Relaxed crystal structures

CsDyCdSe3 (Cmcm), relaxed in r2SCAN+rVV10:
{"group": "Cmcm", "cell": {"a": 4.237, "b": 15.83, "c": 11.059}, "sites": [["Cs", "4c", 0, 0.257, 0.25], ["Dy", "4a", 0, 0, 0], ["Cd", "4c", 0, 0.543, 0.25], ["Se", "4c", 0, 0.9407, 0.25], ["Se", "8f", 0, 0.3792, 0.5438]]}

TlDyI3Br (Pc), relaxed in r2SCAN+rVV10:
{"group": "Pc", "cell": {"a": 7.719, "b": 8.251, "c": 7.784, "beta": 96.7}, "sites": [["Tl", "2a", 0.5, 0.7015, 0.25], ["Dy", "2a", -0.0108, 0.1451, 0.1977], ["Br", "2a", 0.1671, 0.8935, 0.4025], ["I", "2a", 0.7374, 0.0782, 0.4671], ["I", "2a", 0.2643, 0.366, 0.3526], ["I", "2a", 0.7778, 0.4277, 0.0838]]}

DyInI3Br (Pc), relaxed in r2SCAN+rVV10:
{"group": "Pc", "cell": {"a": 7.636, "b": 8.159, "c": 7.851, "beta": 98.55}, "sites": [["In", "2a", 0.5, 0.7046, 0.25], ["Dy", "2a", -0.003, 0.1441, 0.2157], ["Br", "2a", 0.1921, 0.9096, 0.4415], ["I", "2a", 0.7448, 0.0804, 0.4773], ["I", "2a", 0.2621, 0.3876, 0.365], ["I", "2a", 0.7683, 0.4229, 0.0911]]}

DyInI3Br (P21/c), relaxed in r2SCAN+rVV10:
{"group": "P2_1/a", "cell": {"a": 18.319, "b": 7.053, "c": 7.662, "beta": 104.03}, "sites": [["In", "4e", 0.1828, 0.1279, 0.1521], ["Dy", "4e", 0.0641, 0.7392, 0.5999], ["I", "4e", 0.011, 0.0856, 0.7659], ["Br", "4e", 0.0777, 0.4173, 0.3977], ["I", "4e", 0.1479, 0.5959, 0.9566], ["I", "4e", 0.2055, 0.9187, 0.5631]]}

DyGaI3Br (P21/c), relaxed in r2SCAN+rVV10:
{"group": "P2_1/a", "cell": {"a": 18.326, "b": 7.339, "c": 7.361, "beta": 107.07}, "sites": [["Ga", "4e", 0.1875, 0.2051, 0.1751], ["Dy", "4e", 0.0661, 0.7381, 0.5802], ["I", "4e", 0.0369, 0.0801, 0.7772], ["Br", "4e", 0.0626, 0.4287, 0.3534], ["I", "4e", 0.171, 0.6004, 0.9438], ["I", "4e", 0.201, 0.884, 0.4846]]}

DyInI3Cl (P21/c), relaxed in r2SCAN+rVV10:
{"group": "P2_1/a", "cell": {"a": 17.951, "b": 6.943, "c": 7.65, "beta": 102.83}, "sites": [["In", "4e", 0.1814, 0.1149, 0.1532], ["Dy", "4e", 0.0628, 0.7308, 0.599], ["I", "4e", 0.0074, 0.0845, 0.7642], ["Cl", "4e", 0.0748, 0.4203, 0.4084], ["I", "4e", 0.1433, 0.5865, 0.9564], ["I", "4e", 0.2074, 0.9199, 0.5698]]}

DyInI3Br (P21/c), relaxed in r2SCAN+rVV10:
{"group": "P2_1/a", "cell": {"a": 19.272, "b": 7.207, "c": 7.391, "beta": 108.18}, "sites": [["In", "4e", 0.1863, 0.1731, 0.1306], ["Dy", "4e", 0.0642, 0.7638, 0.5899], ["Br", "4e", 0.0206, 0.0737, 0.7568], ["I", "4e", 0.0732, 0.418, 0.3677], ["I", "4e", 0.1574, 0.6375, 0.9708], ["I", "4e", 0.1982, 0.9187, 0.5332]]}

DyInI3Br (P21/c), relaxed in r2SCAN+rVV10:
{"group": "P2_1/c", "cell": {"a": 7.443, "b": 7.663, "c": 17.975, "beta": 87.44}, "sites": [["In", "4e", 0.7498, -0.0425, 0.3226], ["Dy", "4e", 0.7551, -0.0102, 0.0672], ["Br", "4e", 0.0641, 0.1971, 0.0498], ["I", "4e", 0.4246, 0.7673, 0.0441], ["I", "4e", 0.6286, 0.2189, 0.192], ["I", "4e", 0.8835, 0.7333, 0.1755]]}

DyInI3Br (P-1), relaxed in r2SCAN+rVV10:
{"group": "P-1", "cell": {"a": 7.884, "b": 8.132, "c": 7.509, "alpha": 88.92, "beta": 85.65, "gamma": 93.82}, "sites": [["In", "2i", 0.5519, 0.6698, 0.6967], ["Dy", "2i", -0.0317, 0.1467, 0.7615], ["Br", "2i", 0.1404, 0.1638, 0.0761], ["I", "2i", 0.7612, 0.0433, 0.445], ["I", "2i", 0.1808, 0.4482, 0.6514], ["I", "2i", 0.6544, 0.3074, 0.8823]]}
